Relaxed surfaces of Ti6PtIn (Fm-3m)

Miller indices refer to the conventional cell with roughly a = 8.1 Å. A slab's termination, or an adsorbate's site, needn't be the most stable one. Unless it was free, the lattice is the bulk crystal's, which may come from another functional.

A (111) slab (6 In, 6 Pt and 36 Ti atoms), relaxed in r2SCAN with the first 16 atoms held:
48
Lattice="5.7173 0 0 0 10.1174 0 0 0 26.4922" pbc="T T F"
Ti 0 2.04 12.067
In 2.859 2.04 12.067
Ti 1.429 4.57 12.067
Ti 4.288 4.57 12.067
In 0 7.099 12.067
Ti 2.859 7.099 12.067
Ti 1.429 9.628 12.067
Ti 4.288 9.628 12.067
Pt 0 0.425 14.425
Ti 2.859 0.425 14.425
Ti 1.429 2.954 14.425
Ti 4.288 2.954 14.425
Ti 0 5.484 14.425
Pt 2.859 5.484 14.425
Ti 1.429 8.013 14.425
Ti 4.288 8.013 14.425
In 0 0.219 7.081
In 2.859 5.278 7.081
Ti 1.404 2.753 7.479
Ti 4.313 2.753 7.479
Ti 1.454 7.812 7.479
Ti 4.263 7.812 7.479
Ti 2.859 0.139 7.594
Ti 0 5.198 7.594
Ti 1.409 1.129 9.695
Ti 4.308 1.129 9.695
Ti 2.859 3.701 9.659
Ti 1.45 6.187 9.695
Ti 4.267 6.187 9.695
Ti 0 8.76 9.659
Pt 0 3.651 9.82
Pt 2.859 8.71 9.82
Ti 1.383 1.315 16.795
Ti 4.334 1.315 16.795
In 0 3.866 16.798
Ti 2.859 3.9 16.759
Ti 1.476 6.374 16.795
Ti 4.242 6.374 16.795
In 2.859 8.925 16.798
Ti 0 8.959 16.759
Pt 2.859 2.254 18.797
Pt 0 7.313 18.797
Ti 1.427 4.777 19.136
Ti 4.29 4.777 19.136
Ti 1.431 9.836 19.136
Ti 4.286 9.836 19.136
Ti 0 2.306 19.212
Ti 2.859 7.365 19.212

A (100) slab (4 In, 4 Pt and 24 Ti atoms, net moment 6.3 μB), relaxed in r2SCAN with the first 16 atoms held:
32
Lattice="5.7173 0 0 0 5.7173 0 0 0 29.3074" pbc="T T F"
Ti 1.429 1.429 11.524
Ti 4.288 1.429 11.524
Ti 1.429 4.288 11.524
Ti 4.288 4.288 11.524
Pt 0 0 13.61
Ti 2.859 0 13.61
Ti 0 2.859 13.61
In 2.859 2.859 13.61
Ti 1.429 1.429 15.697
Ti 4.288 1.429 15.697
Ti 1.429 4.288 15.697
Ti 4.288 4.288 15.697
In 0 0 17.784
Ti 2.859 0 17.784
Ti 0 2.859 17.784
Pt 2.859 2.859 17.784
Ti 1.476 1.476 7.392
Ti 4.241 1.476 7.392
Ti 1.476 4.241 7.392
Ti 4.241 4.241 7.392
In 0 0 9.404
Ti 2.859 0 9.435
Ti 0 2.859 9.435
Pt 2.859 2.859 9.417
Ti 1.486 1.486 19.874
Ti 4.231 1.486 19.874
Ti 1.486 4.231 19.874
Ti 4.231 4.231 19.874
Pt 0 0 21.461
Ti 2.859 0 21.945
Ti 0 2.859 21.945
In 2.859 2.859 22.152

A (110) slab (4 In, 4 Pt and 24 Ti atoms, net moment 5.2 μB), relaxed in r2SCAN with the first 16 atoms held:
32
Lattice="5.7173 0 0 0 8.3471 0 0 0 24.7052" pbc="T T F"
Ti 1.429 2.087 10.209
Ti 4.288 2.087 10.209
Ti 1.429 6.26 10.209
Ti 4.288 6.26 10.209
Ti 0 0 11.638
In 2.859 0 11.638
Ti 0 4.174 11.638
Pt 2.859 4.174 11.638
Ti 1.429 2.087 13.067
Ti 4.288 2.087 13.067
Ti 1.429 6.26 13.067
Ti 4.288 6.26 13.067
Pt 0 0 14.497
Ti 2.859 0 14.497
In 0 4.174 14.497
Ti 2.859 4.174 14.497
Ti 1.425 1.82 7.512
Ti 4.293 1.82 7.512
Ti 1.427 6.554 7.48
Ti 4.291 6.554 7.48
In 0 4.179 8.498
Pt 0 0 8.862
Ti 2.859 4.198 8.915
Ti 2.859 8.337 8.877
Ti 1.402 2.036 16.005
Ti 4.316 2.036 16.005
Ti 1.402 6.31 16.004
Ti 4.315 6.31 16.004
Pt 2.859 4.173 16.942
Ti 0 0.006 17.256
Ti 0 4.179 17.38
In 2.859 8.345 17.57

A (311) slab (10 In, 10 Pt and 60 Ti atoms), relaxed in r2SCAN with the first 24 atoms held:
80
Lattice="10.1174 0 0 -3.6557 11.031 0 0 0 26.9236" pbc="T T F"
Pt 1.828 0.411 12.239
Ti 6.887 0.411 12.239
Ti 0.914 3.169 12.239
Ti 5.973 3.169 12.239
Pt 0 5.926 12.239
Ti 5.059 5.926 12.239
Ti -0.914 8.684 12.239
Ti 4.145 8.684 12.239
Ti 4.357 1.152 13.462
Ti 9.416 1.152 13.462
In 3.443 3.909 13.462
Ti 8.502 3.909 13.462
Ti 2.529 6.667 13.462
Ti 7.588 6.667 13.462
In 1.615 9.425 13.462
Ti 6.674 9.425 13.462
Ti 1.828 1.892 14.684
Pt 6.887 1.892 14.684
Ti 0.914 4.65 14.684
Ti 5.973 4.65 14.684
Ti 0 7.408 14.684
Pt 5.059 7.408 14.684
Ti -0.914 10.166 14.684
Ti 4.145 10.166 14.684
Ti 0.736 0.184 7.633
Ti -1.092 5.7 7.633
Pt -0.409 2.892 7.857
Pt -2.237 8.408 7.857
In 3.464 0.916 8.333
In 1.636 6.431 8.333
Ti 8.338 0.851 8.588
Ti 7.345 3.606 8.603
Ti 3.082 3.854 8.6
Ti 6.511 6.367 8.588
Ti 5.517 9.122 8.603
Ti 1.254 9.369 8.6
Ti 5.924 1.55 9.705
Ti 4.096 7.065 9.705
Ti 1.044 1.825 9.753
Ti 0.012 4.54 9.797
Ti -0.784 7.341 9.753
Ti -1.816 10.056 9.797
Pt 5.195 4.433 9.92
Pt 3.368 9.948 9.92
Ti 2.523 5.043 10.924
Ti 7.713 5.254 10.948
Ti 0.695 10.559 10.924
Ti 5.885 10.769 10.948
Ti 3.511 2.312 10.986
In 8.505 2.437 10.975
Ti 1.683 7.828 10.986
In 6.678 7.953 10.975
Ti -0.743 2.679 15.897
Ti 3.465 5.485 15.942
Ti -2.571 8.194 15.897
Ti 1.637 11.001 15.942
Ti 4.43 2.725 15.981
In -1.643 5.422 15.952
Ti 2.602 8.241 15.981
In -3.471 10.938 15.952
Pt 1.802 3.437 17.005
Pt -0.026 8.952 17.005
Ti 2.721 0.762 17.118
Ti 0.893 6.278 17.118
Ti 7.739 0.514 17.151
Ti 7.01 3.224 17.172
Ti 5.911 6.029 17.151
Ti 5.182 8.739 17.172
Ti 0.03 1.726 18.218
Ti -1.798 7.241 18.218
Ti 4.309 3.979 18.405
Ti 2.481 9.494 18.405
Ti -0.765 4.407 18.468
Ti -2.593 9.923 18.468
In 5.327 1.312 18.657
In 3.5 6.827 18.657
Ti 1.815 4.556 19.256
Ti -0.013 10.072 19.256
Ti 2.514 1.847 19.465
Ti 0.686 7.363 19.465
